Relaxed surfaces of SmTiO2N (Pmn21)

Miller indices refer to the conventional cell with roughly a = 7.7 Å, b = 5.6 Å, c = 5.5 Å. A slab's termination, or an adsorbate's site, needn't be the most stable one. Unless it was free, the lattice is the bulk crystal's, which may come from another functional.

A (010) slab (8 N, 16 O, 8 Sm and 8 Ti atoms), relaxed in r2SCAN:
40
Lattice="5.4831 0 0 0 7.6733 0 0 0 26.284" pbc="T T F"
O 3.816 2.065 7.944
O 3.816 5.608 7.944
Sm 2.933 0 8.595
O 0.504 3.837 8.646
O 5.141 0 9.034
Ti 5.326 2.044 9.075
Sm 2.751 3.837 9.09
Ti 5.326 5.63 9.075
N 1.666 1.579 9.975
N 1.666 6.095 9.975
N 4.385 2.301 10.605
N 4.385 5.372 10.605
Sm 0.065 0 11.435
Ti 2.637 1.899 11.514
Ti 2.637 5.774 11.514
O 2.234 3.837 11.586
O 3.263 0 11.822
Sm 5.389 3.837 12.16
O 1.196 1.535 12.819
O 1.196 6.138 12.819
O 3.938 2.302 13.465
O 3.938 5.372 13.465
Sm 2.647 0 14.124
O 0.522 3.837 14.462
O 4.975 0 14.698
Ti 5.379 1.937 14.77
Sm 2.806 3.837 14.849
Ti 5.379 5.736 14.77
N 1.644 1.536 15.679
N 1.644 6.137 15.679
N 4.407 2.258 16.309
N 4.407 5.415 16.309
Sm 0.009 0 17.194
Ti 2.584 1.793 17.209
Ti 2.584 5.88 17.209
O 2.399 3.837 17.251
O 3.246 0 17.638
Sm 0.191 3.837 17.689
O 1.075 1.772 18.34
O 1.075 5.901 18.34

A (010) slab with CO added as an adsorbate (1 C, 8 N, 17 O, 8 Sm and 8 Ti atoms), relaxed in r2SCAN with the first 28 atoms held:
42
Lattice="5.4831 0 0 0 7.6733 0 0 0 26.284" pbc="T T F"
O 3.816 2.065 6.694
O 3.816 5.608 6.694
Sm 2.933 0 7.345
O 0.504 3.837 7.396
O 5.141 0 7.784
Ti 5.326 2.044 7.825
Sm 2.751 3.837 7.84
Ti 5.326 5.63 7.825
N 1.666 1.579 8.725
N 1.666 6.095 8.725
N 4.385 2.301 9.355
N 4.385 5.372 9.355
Sm 0.065 0 10.185
Ti 2.637 1.899 10.264
O 2.234 3.837 10.336
Ti 2.637 5.774 10.264
O 3.263 0 10.572
Sm 5.389 3.837 10.91
O 1.196 1.535 11.569
O 1.196 6.138 11.569
O 3.938 2.302 12.215
O 3.938 5.372 12.215
Sm 2.647 0 12.874
O 0.522 3.837 13.212
O 4.975 0 13.448
Ti 5.379 1.937 13.52
Ti 5.379 5.736 13.52
Sm 2.806 3.837 13.599
N 1.643 1.538 14.432
N 1.643 6.136 14.432
N 4.405 2.252 15.056
N 4.405 5.421 15.056
Sm 0.009 0 15.944
Ti 2.583 1.796 15.963
O 2.409 3.837 16.013
Ti 2.583 5.878 15.962
O 3.248 0 16.394
Sm 0.17 3.837 16.431
O 1.08 1.767 17.099
O 1.08 5.907 17.099
C 4.057 3.843 18.774
O 3.414 3.848 19.693

A (010) slab with CO added as an adsorbate (1 C, 8 N, 17 O, 8 Sm and 8 Ti atoms), relaxed in r2SCAN with the first 28 atoms held:
42
Lattice="5.4831 0 0 0 7.6733 0 0 0 26.284" pbc="T T F"
O 3.816 2.065 6.694
O 3.816 5.608 6.694
Sm 2.933 0 7.345
O 0.504 3.837 7.396
O 5.141 0 7.784
Ti 5.326 2.044 7.825
Sm 2.751 3.837 7.84
Ti 5.326 5.63 7.825
N 1.666 1.579 8.725
N 1.666 6.095 8.725
N 4.385 2.301 9.355
N 4.385 5.372 9.355
Sm 0.065 0 10.185
Ti 2.637 1.899 10.264
O 2.234 3.837 10.336
Ti 2.637 5.774 10.264
O 3.263 0 10.572
Sm 5.389 3.837 10.91
O 1.196 1.535 11.569
O 1.196 6.138 11.569
O 3.938 2.302 12.215
O 3.938 5.372 12.215
Sm 2.647 0 12.874
O 0.522 3.837 13.212
O 4.975 0 13.448
Ti 5.379 1.937 13.52
Ti 5.379 5.736 13.52
Sm 2.806 3.837 13.599
N 1.644 1.537 14.434
N 1.643 6.136 14.432
N 4.406 2.253 15.056
N 4.404 5.42 15.056
Sm 0.01 7.669 15.937
Ti 2.586 1.797 15.963
O 2.404 3.835 16.01
Ti 2.582 5.877 15.964
O 3.25 0 16.395
Sm 0.172 3.839 16.438
O 1.084 1.753 17.106
O 1.073 5.907 17.092
C 4.689 2.896 18.868
O 4.507 2.303 19.805

A (010) slab (8 N, 16 O, 8 Sm and 8 Ti atoms), relaxed in HSE06+D4 with the first 28 atoms held:
40
Lattice="5.4831 0 0 0 7.6733 0 0 0 26.284" pbc="T T F"
O 3.816 2.065 6.694
O 3.816 5.608 6.694
Sm 2.933 0 7.345
O 0.504 3.837 7.396
O 5.141 0 7.784
Ti 5.326 2.044 7.825
Sm 2.751 3.837 7.84
Ti 5.326 5.63 7.825
N 1.666 1.579 8.725
N 1.666 6.095 8.725
N 4.385 2.301 9.355
N 4.385 5.372 9.355
Sm 0.065 0 10.185
Ti 2.637 1.899 10.264
O 2.234 3.837 10.336
Ti 2.637 5.774 10.264
O 3.263 0 10.572
Sm 5.389 3.837 10.91
O 1.196 1.535 11.569
O 1.196 6.138 11.569
O 3.938 2.302 12.215
O 3.938 5.372 12.215
Sm 2.647 0 12.874
O 0.522 3.837 13.212
O 4.975 0 13.448
Ti 5.379 1.937 13.52
Ti 5.379 5.736 13.52
Sm 2.806 3.837 13.599
N 1.645 1.541 14.411
N 1.645 6.133 14.411
N 4.414 2.248 15.041
N 4.414 5.426 15.041
Sm 0.005 0 15.915
Ti 2.579 1.79 15.926
Ti 2.579 5.884 15.926
O 2.405 3.837 15.96
O 3.24 0 16.331
Sm 0.204 3.837 16.379
O 1.089 1.776 17.05
O 1.089 5.898 17.05

A (010) slab with CO added as an adsorbate (1 C, 8 N, 17 O, 8 Sm and 8 Ti atoms), relaxed in HSE06+D4 with the first 28 atoms held:
42
Lattice="5.4831 0 0 0 7.6733 0 0 0 26.284" pbc="T T F"
O 3.816 2.065 6.694
O 3.816 5.608 6.694
Sm 2.933 0 7.345
O 0.504 3.837 7.396
O 5.141 0 7.784
Ti 5.326 2.044 7.825
Sm 2.751 3.837 7.84
Ti 5.326 5.63 7.825
N 1.666 1.579 8.725
N 1.666 6.095 8.725
N 4.385 2.301 9.355
N 4.385 5.372 9.355
Sm 0.065 0 10.185
Ti 2.637 1.899 10.264
O 2.234 3.837 10.336
Ti 2.637 5.774 10.264
O 3.263 0 10.572
Sm 5.389 3.837 10.91
O 1.196 1.535 11.569
O 1.196 6.138 11.569
O 3.938 2.302 12.215
O 3.938 5.372 12.215
Sm 2.647 0 12.874
O 0.522 3.837 13.212
O 4.975 0 13.448
Ti 5.379 1.937 13.52
Ti 5.379 5.736 13.52
Sm 2.806 3.837 13.599
N 1.642 1.54 14.412
N 1.642 6.133 14.413
N 4.41 2.246 15.036
N 4.408 5.426 15.036
Ti 2.578 1.791 15.927
Ti 2.577 5.88 15.931
Sm 0.007 7.669 15.908
O 2.407 3.835 15.968
O 3.246 0 16.339
Sm 0.184 3.839 16.372
O 1.099 1.759 17.061
O 1.089 5.903 17.051
C 4.534 2.951 18.799
O 4.259 2.386 19.723
